Computed properties of Na2Li3RuO4 (C2)

This crystal was derived from Li5IrO4 (C2/m; itself a constructed crystal) by replacing Ir by Ru, then replacing 40% of the Li by Na in an ordered pattern.

We optimised the atoms and lattice with plane-wave HSE06 in VASP, keeping the symmetry. For comparison we relaxed it with r2SCAN (VASP) and the machine-learned potential SevenNet-0.

Computing times, on virtual CPUs of a shared Intel Xeon server
Method | k-points | One run
HSE06 (VASP) | 3×3×3 | 5.7 min on 16 CPUs
r2SCAN (VASP) | 6×6×6 | 4.8 min on 4 CPUs
SevenNet-0 | n/a | under 1 s on 1 CPU
One run is the wall time to compute the 10-atom cell from scratch, at fixed geometry with those k-points, plus any analysis of its bands, orbitals and charges, which differs between methods. Semilocal runs correct the energies, forces and stresses of HSE06 (VASP) for a coarse k-mesh, and a single run's time leaves them out.

The HSE06 k-mesh is coarse, which can put its gap about 0.05 eV off. Bulk Na2Li3RuO4 was computed with parallel spins. At its relaxed geometry under PBEsol, one antiparallel start ends within 15 meV per magnetic atom, so the true order is left open.

Band gap (eV): HSE06 gives 2.92, r2SCAN gives 1.41
Formation energy (eV/atom): HSE06 gives −1.555, r2SCAN gives −1.669, SevenNet-0 gives −1.404
Spin moment per atom (μB): HSE06 gives 0.30, r2SCAN gives 0.30
Volume per atom (Å³): HSE06 gives 11.68, r2SCAN gives 11.58, SevenNet-0 gives 12.00

In HSE06 the conduction edge is mainly Ru d. PBEsol in the program VASP disagrees on the band gap, giving 0.48 eV. PBEsol+DMFT in the program w2dynamics has no result, as its self-consistent loop didn't settle.

At 0 K, SevenNet-0 finds it unstable, with imaginary vibration in a supercell of 80 atoms (down to 38i cm⁻¹). Its HSE06 energy of mixing from Li5RuO4 and Na5RuO4 in the C2/m structure is +45 meV/atom.

The crystal is monoclinic, C2 (No. 5), with a = 4.990 Å, b = 9.687 Å, c = 4.982 Å, β = 104.2°. Its sites are Na 2a (0, 0.005, 0), 2b (0, 0.177, 1/2); Li 2a (0, 0.294, 0), 2a (0, 0.727, 0), 2b (0, 0.788, 1/2); O 4c (0.214, 0.357, 0.740), 4c (0.313, 0.148, 0.251); Ru 2b (0, 0.499, 1/2).